Relaxed surfaces of Ca5Hg7O12 (C2/c)

Miller indices refer to the conventional cell with roughly a = 3.5 Å, b = 12.6 Å, c = 49.0 Å, beta = 94.7°. A slab's termination, or an adsorbate's site, needn't be the most stable one. Unless it was free, the lattice is the bulk crystal's, which may come from another functional.

A (001) slab (20 Ca, 28 Hg and 48 O atoms), relaxed in r2SCAN with the first 78 atoms held:
96
Lattice="6.6511 0 0 -1.9157 6.8773 0 0 0 51.3058" pbc="T T F"
O 3.631 1.981 11.904
O 2.673 5.42 11.904
Hg 1.745 1.455 12.087
Hg 0.787 4.893 12.087
O -0.143 0.927 12.277
O -1.1 4.365 12.277
Ca 5.201 2.415 13.586
Ca 4.243 5.854 13.586
O 4.843 0.463 14.875
O 3.886 3.902 14.875
Hg 2 3.376 15.082
Hg 1.042 6.815 15.082
O 0.114 2.851 15.291
O -0.844 6.289 15.291
Ca -0.25 0.897 16.581
Ca -1.208 4.335 16.581
O 5.08 2.381 17.872
O 4.122 5.82 17.872
Hg 3.194 1.856 18.08
Hg 2.236 5.294 18.08
O 1.308 1.33 18.288
O 0.35 4.769 18.288
Ca -0.007 2.817 19.577
Ca -0.965 6.256 19.577
O 6.294 0.866 20.886
O 5.336 4.305 20.886
Hg 4.407 0.339 21.075
Hg 3.449 3.777 21.075
O 1.563 3.251 21.259
O 0.605 6.69 21.259
Ca 1.227 1.315 22.567
Ca 0.269 4.754 22.567
O -0.052 2.812 23.875
O -1.01 6.251 23.875
Hg 4.739 2.203 24.06
Hg 3.781 5.642 24.06
O 2.857 1.625 24.16
O 1.899 5.063 24.16
Hg 2.393 0.022 25.653
Hg 1.435 3.46 25.653
O 2.661 2.328 27.146
O 1.703 5.766 27.146
Hg 4.571 2.806 27.246
Hg 3.613 6.244 27.246
O -0.173 3.246 27.431
O -1.131 6.685 27.431
Ca 1.106 1.75 28.738
Ca 0.148 5.189 28.738
O 2.394 0.267 30.047
O 1.436 3.706 30.047
Hg 4.281 0.792 30.23
Hg 3.323 4.23 30.23
O 6.169 1.315 30.42
O 5.211 4.754 30.42
Ca -0.132 3.265 31.728
Ca -1.09 6.704 31.728
O 1.183 1.779 33.018
O 0.225 5.218 33.018
Hg 3.069 2.304 33.225
Hg 2.111 5.743 33.225
O 4.955 2.83 33.433
O 3.997 6.268 33.433
Ca -0.375 1.345 34.724
Ca -1.333 4.784 34.724
O -0.011 3.299 36.015
O -0.969 6.737 36.015
Hg 2.833 0.386 36.223
Hg 1.875 3.824 36.223
O 4.719 0.911 36.431
O 3.761 4.349 36.431
Ca 5.076 2.863 37.72
Ca 4.118 6.302 37.72
O -0.267 1.375 39.029
O -1.225 4.813 39.029
Hg 1.621 1.898 39.218
Hg 0.663 5.337 39.218
O 3.508 2.423 39.402
O 2.55 5.862 39.402
Hg 2.179 5.344 8.376
O 2.64 3.388 8.607
O 3.291 0.292 8.737
Hg 0.759 2.831 9.088
Hg -0.523 6.575 9.051
O 4.331 5.913 9.41
O 5.581 2.454 9.561
Ca 4.121 3.882 10.545
Ca 4.968 0.564 10.607
Ca 3.887 4.446 40.699
Ca 4.956 0.887 40.761
O 4.5 6.337 41.744
O 5.166 2.918 41.896
Hg -0.321 6.711 42.218
Hg 0.312 3.578 42.256
O 2.211 4.171 42.569
O 3.476 0.39 42.7
Hg 3.015 2.346 42.93

A (001) slab (10 Ca, 14 Hg and 24 O atoms), relaxed in r2SCAN with the first 36 atoms held:
48
Lattice="3.5695 0 0 1.7848 6.4071 0 0 0 49.813" pbc="T T F"
Ca 1.319 0.749 12.093
O 3.104 1.617 13.382
Hg 3.104 3.575 13.59
O 3.104 5.533 13.798
Ca 3.104 0 15.089
O 1.319 0.874 16.38
Hg 1.32 2.832 16.588
O 4.889 4.79 16.795
Ca 3.104 5.658 18.085
O 3.104 0.111 19.393
Hg 3.107 2.071 19.583
O 3.107 4.029 19.766
Ca 4.882 4.872 21.075
O 3.097 5.702 22.382
Hg 1.399 1.251 22.567
O 1.452 3.219 22.667
Hg 2.871 4.096 24.16
O 4.291 3.219 25.653
Hg 0.774 1.251 25.753
O 2.646 5.702 25.938
Ca 4.43 4.872 27.246
O 2.635 4.029 28.554
Hg 2.636 2.071 28.738
O 2.638 0.111 28.927
Ca 2.639 5.658 30.236
O 4.423 4.79 31.525
Hg 0.854 2.832 31.733
O 0.854 0.874 31.941
Ca 2.639 0 33.232
O 2.639 5.533 34.522
Hg 2.639 3.575 34.731
O 2.639 1.617 34.938
Ca 0.854 0.749 36.227
O 4.424 6.296 37.536
Hg 4.426 4.336 37.726
O 0.857 2.378 37.909
O 3.109 2.929 7.371
Hg 3.106 4.809 7.666
O 1.319 0.27 8.105
Ca 3.103 1.382 9.035
O 1.319 2.336 10.349
Hg 1.319 4.286 10.615
O 4.889 6.237 10.875
Ca 2.642 1.493 39.211
O 0.857 0.557 40.415
Hg 2.644 5.028 40.724
O 2.646 3.075 41.014
Hg 0.862 2.107 42.245
